Relaxed structures: NiAl(110) on Ti-ended Ti2GaC(0001) (211 MAX structure)

The metal film is strained to fit the substrate, and the learned potential PET-MAD placed it. DFT then relaxed the substrate's upper half and the film's two nearest planes, with the rest of the film rigid.

The substrate's slab alone (22 C, 22 Ga and 44 Ti atoms), relaxed in r2SCAN+rVV10:
88
Lattice="6.1224 5.3021 0 -7.6529 7.9532 0 0 0 30.6245" pbc="T T F"
Ga -3.062 3.535 5.5
Ga -0.001 3.535 5.5
Ga 3.06 3.535 5.5
Ga -4.593 6.186 5.5
Ga -1.532 6.186 5.5
Ga 1.53 6.186 5.5
Ga 4.591 6.186 5.5
Ga -6.123 8.837 5.5
Ga -3.062 8.837 5.5
Ga -0.001 8.837 5.5
Ga -1.531 11.488 5.5
Ti 0 1.768 7.637
Ti -1.53 4.419 7.637
Ti 1.531 4.419 7.637
Ti 4.592 4.419 7.637
Ti -6.122 7.07 7.637
Ti -3.061 7.07 7.637
Ti 0 7.07 7.637
Ti 3.062 7.07 7.637
Ti -4.591 9.721 7.637
Ti -1.53 9.721 7.637
Ti 1.531 9.721 7.637
C 0 0 8.8
C -1.53 2.651 8.8
C 1.531 2.651 8.8
C -3.061 5.302 8.8
C 0 5.302 8.8
C 3.061 5.302 8.8
C -4.592 7.953 8.8
C -1.53 7.953 8.8
C 1.531 7.953 8.8
C -3.061 10.604 8.8
C 0 10.604 8.8
Ti -3.061 3.535 9.931
Ti 0 3.535 9.931
Ti 3.061 3.535 9.931
Ti -4.592 6.186 9.931
Ti -1.531 6.186 9.931
Ti 1.531 6.186 9.931
Ti 4.592 6.186 9.931
Ti -6.122 8.837 9.931
Ti -3.061 8.837 9.931
Ti 0 8.837 9.931
Ti -1.531 11.488 9.931
Ga 0 1.767 12.116
Ga -1.531 4.418 12.116
Ga 1.531 4.418 12.116
Ga 4.592 4.418 12.116
Ga -6.122 7.069 12.116
Ga -3.061 7.069 12.116
Ga 0 7.069 12.116
Ga 3.061 7.07 12.116
Ga -4.592 9.72 12.116
Ga -1.531 9.721 12.116
Ga 1.531 9.72 12.116
Ti -3.062 3.535 14.291
Ti -0.001 3.535 14.291
Ti 3.06 3.535 14.291
Ti -4.593 6.186 14.291
Ti -1.532 6.186 14.291
Ti 1.529 6.186 14.291
Ti 4.591 6.186 14.291
Ti -6.123 8.837 14.291
Ti -3.062 8.837 14.291
Ti -0.001 8.837 14.291
Ti -1.532 11.488 14.291
C -0.001 0 15.458
C -1.532 2.652 15.458
C 1.529 2.652 15.458
C -3.062 5.303 15.458
C -0.001 5.303 15.458
C 3.06 5.303 15.458
C -4.593 7.954 15.458
C -1.532 7.954 15.458
C 1.529 7.954 15.458
C -3.062 10.605 15.458
C -0.001 10.605 15.458
Ti -0.001 1.768 16.573
Ti -1.531 4.419 16.573
Ti 1.53 4.419 16.573
Ti 4.591 4.419 16.573
Ti -6.123 7.07 16.573
Ti -3.062 7.07 16.573
Ti -0.001 7.07 16.573
Ti 3.061 7.07 16.573
Ti -4.593 9.721 16.573
Ti -1.531 9.721 16.573
Ti 1.53 9.721 16.573

The strained film alone (32 Al and 32 Ni atoms), relaxed in r2SCAN+rVV10:
64
Lattice="6.1224 5.3021 0 -7.6529 7.9532 0 0 0 30.6245" pbc="T T F"
Al 0.099 0.637 18.712
Al -1.814 2.625 18.712
Al 3.16 3.288 18.712
Al -3.727 4.613 18.712
Al 1.247 5.276 18.712
Al -5.641 6.602 18.712
Al -0.666 7.264 18.712
Al -2.58 9.253 18.712
Ni 0.673 2.956 18.913
Ni -1.24 4.945 18.913
Ni 3.734 5.607 18.913
Ni -3.153 6.933 18.913
Ni 1.821 7.596 18.913
Ni -5.067 8.921 18.913
Ni -0.092 9.584 18.913
Ni -2.005 11.572 18.913
Ni -0.858 1.63 20.878
Al 1.629 1.961 20.857
Ni -2.771 3.618 20.878
Al -0.284 3.95 20.857
Ni 2.203 4.281 20.878
Al 4.69 4.612 20.857
Ni -4.685 5.607 20.878
Al -2.198 5.938 20.857
Ni 0.29 6.269 20.878
Al 2.777 6.601 20.857
Ni -6.598 7.595 20.878
Al -4.111 7.926 20.857
Ni -1.624 8.258 20.878
Al 0.864 8.589 20.857
Ni -3.537 10.246 20.878
Al -1.05 10.577 20.857
Al 0.098 0.636 22.907
Al -1.815 2.624 22.907
Ni 0.672 2.955 22.907
Al 3.16 3.287 22.907
Al -3.728 4.612 22.907
Ni -1.241 4.944 22.907
Al 1.246 5.275 22.907
Ni 3.734 5.607 22.907
Al -5.641 6.601 22.907
Ni -3.154 6.932 22.907
Al -0.667 7.263 22.907
Ni 1.82 7.595 22.907
Ni -5.067 8.92 22.907
Al -2.58 9.252 22.907
Ni -0.093 9.583 22.907
Ni -2.006 11.571 22.907
Ni -0.858 1.63 24.928
Al 1.629 1.961 24.928
Ni -2.772 3.618 24.928
Al -0.284 3.95 24.928
Ni 2.203 4.281 24.928
Al 4.69 4.612 24.928
Ni -4.685 5.606 24.928
Al -2.198 5.938 24.928
Ni 0.29 6.269 24.928
Al 2.777 6.601 24.928
Ni -6.598 7.595 24.928
Al -4.111 7.926 24.928
Ni -1.624 8.257 24.928
Al 0.864 8.589 24.928
Ni -3.537 10.246 24.928
Al -1.05 10.577 24.928
